Relaxed point defects in Hf3S4 (P63/m)

Each is one defect in a periodic cell, named by the atoms that it adds and removes. Nearby atoms may have rearranged, and its site needn't be the most stable one. Unless it was free, the lattice is the bulk crystal's, which may come from another functional.

One interstitial He atom (HeHf24S32), relaxed in r2SCAN with the lattice free:
57
Lattice="4.972 8.6116 0 4.972 -8.6116 0 0 0 -14.1892" pbc="T T T"
S 4.919 -2.847 -13.271
S 6.594 0.464 -13.272
Hf 4.115 1.161 -13.271
S 1.977 2.659 -13.271
Hf 6.822 3.065 -13.271
Hf 3.819 4.457 -13.271
S 6.186 5.56 -13.271
S 3.651 -5.511 -11.498
Hf 6.018 -4.41 -11.498
Hf 3.015 -3.017 -11.498
S 7.861 -2.612 -11.498
Hf 5.724 -1.113 -11.498
S 3.245 -0.416 -11.497
S 4.919 2.895 -11.497
S 4.919 -2.847 -9.724
S 6.594 0.464 -9.724
Hf 4.115 1.161 -9.724
S 1.978 2.66 -9.724
Hf 6.823 3.065 -9.724
Hf 3.82 4.458 -9.724
S 6.187 5.56 -9.724
S 3.652 -5.512 -7.95
Hf 6.019 -4.41 -7.95
Hf 3.016 -3.017 -7.95
S 7.861 -2.612 -7.95
Hf 5.724 -1.113 -7.95
S 3.245 -0.417 -7.95
S 4.919 2.894 -7.95
S 4.919 -2.847 -6.177
S 6.594 0.464 -6.176
Hf 4.115 1.16 -6.177
S 1.978 2.659 -6.177
Hf 6.823 3.064 -6.177
Hf 3.82 4.458 -6.177
S 6.187 5.559 -6.177
S 3.652 -5.513 -4.403
Hf 6.018 -4.411 -4.403
Hf 3.015 -3.018 -4.403
S 7.861 -2.612 -4.403
Hf 5.723 -1.114 -4.403
S 3.244 -0.417 -4.403
S 4.919 2.894 -4.403
S 4.919 -2.847 -2.629
S 6.592 0.464 -2.629
Hf 4.114 1.16 -2.63
S 1.978 2.66 -2.629
Hf 6.822 3.064 -2.629
Hf 3.82 4.457 -2.629
S 6.187 5.558 -2.63
He 9.89 0.025 -1.715
S 3.651 -5.51 -0.855
Hf 6.017 -4.411 -0.856
Hf 3.015 -3.016 -0.856
S 7.859 -2.614 -0.856
Hf 5.723 -1.114 -0.856
S 3.246 -0.417 -0.855
S 4.919 2.894 -0.856
